Relaxed point defects in RuNaK2O5 (P31)

Each is one defect in a periodic cell, named by the atoms that it adds and removes. Nearby atoms may have rearranged, and its site needn't be the most stable one. Unless it was free, the lattice is the bulk crystal's, which may come from another functional.

One O vacancy (K24Na12O59Ru12, net moment 0.1 μB), relaxed in r2SCAN:
107
Lattice="11.7693 0 0 -5.8847 -10.1925 0 17.654 10.1925 -14.0865" pbc="T T T"
Ru 28.359 8.633 -14.055
O 21.39 7.275 -13.889
O 24.365 2.146 -13.755
O 27.259 7.25 -13.698
O 18.46 2.216 -13.634
O 15.016 2.548 -13.258
O 20.895 2.55 -13.286
O 17.908 7.642 -13.214
O 23.79 7.658 -13.24
K 13.692 -0.14 -13.124
K 19.549 -0.133 -13.088
K 22.539 4.993 -13.1
O 16.472 -0.252 -12.979
O 25.354 4.844 -12.976
K 16.627 4.942 -13.021
O 19.44 4.888 -12.989
O 22.338 -0.26 -12.913
Na 22.837 1.838 -12.073
Na 19.909 6.939 -12.075
Na 16.894 1.806 -12.021
Na 25.728 6.907 -12.009
K 19.75 3.222 -10.792
K 16.804 -1.801 -10.69
O 13.891 -1.435 -10.707
O 12.722 0.785 -10.728
O 18.533 0.752 -10.665
K 13.895 3.254 -10.743
O 15.656 5.871 -10.661
O 21.594 5.905 -10.715
K 10.896 -1.855 -10.645
O 19.706 -1.454 -10.614
O 16.665 3.515 -10.568
O 22.617 3.597 -10.637
Ru 13.618 -0.121 -9.441
Ru 19.481 -0.104 -9.375
Ru 16.602 4.99 -9.403
Ru 22.495 5.006 -9.429
O 18.394 4.852 -9.278
O 12.496 4.789 -9.162
O 9.426 -0.457 -8.887
O 15.326 -0.464 -8.918
O 16.797 -3.565 -8.558
O 13.848 1.514 -8.611
O 19.775 1.567 -8.65
O 10.866 -3.595 -8.467
K 16.752 1.701 -8.501
K 8.054 -3.303 -8.391
K 13.936 -3.311 -8.413
O 12.511 -0.901 -8.363
K 10.927 1.713 -8.429
O 6.634 -0.81 -8.217
O 9.713 4.221 -8.249
O 15.643 4.173 -8.171
Na 19.4 3.693 -7.538
Na 13.521 3.628 -7.422
Na 10.648 -1.616 -7.294
Na 16.485 -1.609 -7.279
O 7.558 -4.557 -6.063
O 13.45 -4.621 -6.075
K 8.236 0.123 -6.113
K 13.687 0.108 -6.137
O 10.868 0.384 -5.968
O 12.091 2.549 -5.973
O 18.224 2.488 -6.047
K 4.925 -4.918 -5.947
K 10.737 -4.824 -5.941
O 9.241 -2.572 -5.873
O 15.038 -2.632 -5.907
O 16.272 0.408 -5.727
Ru 5.299 1.758 -4.914
Ru 7.899 -3.345 -4.789
Ru 2.063 -3.468 -4.743
Ru 11.137 1.641 -4.68
O 7.242 -1.691 -4.56
O 13.2 -1.81 -4.385
O 15.981 3.031 -4.338
O 4.66 -6.914 -4.17
O 9.59 0.997 -3.906
O 12.352 -4.151 -3.823
O 6.443 -3.995 -3.765
K 2.05 -6.689 -3.662
K 7.597 -6.425 -3.68
K 4.829 -1.741 -3.674
K 10.672 -1.702 -3.685
O 3.264 -4.035 -3.602
O 9.101 -3.957 -3.614
O 12.389 1.128 -3.589
O 6.247 1.175 -3.54
Na 10.705 -5.388 -2.681
Na 7.825 -0.312 -2.73
Na 4.887 -5.266 -2.567
Na 13.557 -0.523 -2.537
O 9.012 -6.385 -1.356
K -1.082 -8.491 -1.261
K 4.747 -8.495 -1.35
O 3.161 -6.272 -1.286
O 0.649 -6.186 -1.277
K 1.694 -3.55 -1.332
K 7.673 -3.467 -1.316
O 11.924 -1.277 -1.276
O 6.119 -1.234 -1.321
O 3.618 -0.89 -1.307
O 6.508 -6.093 -1.211
O 9.433 -1.008 -1.203
Ru 4.865 -1.532 -0.058
Ru 7.814 -6.661 -0.025
Ru 1.926 -6.63 -0.008
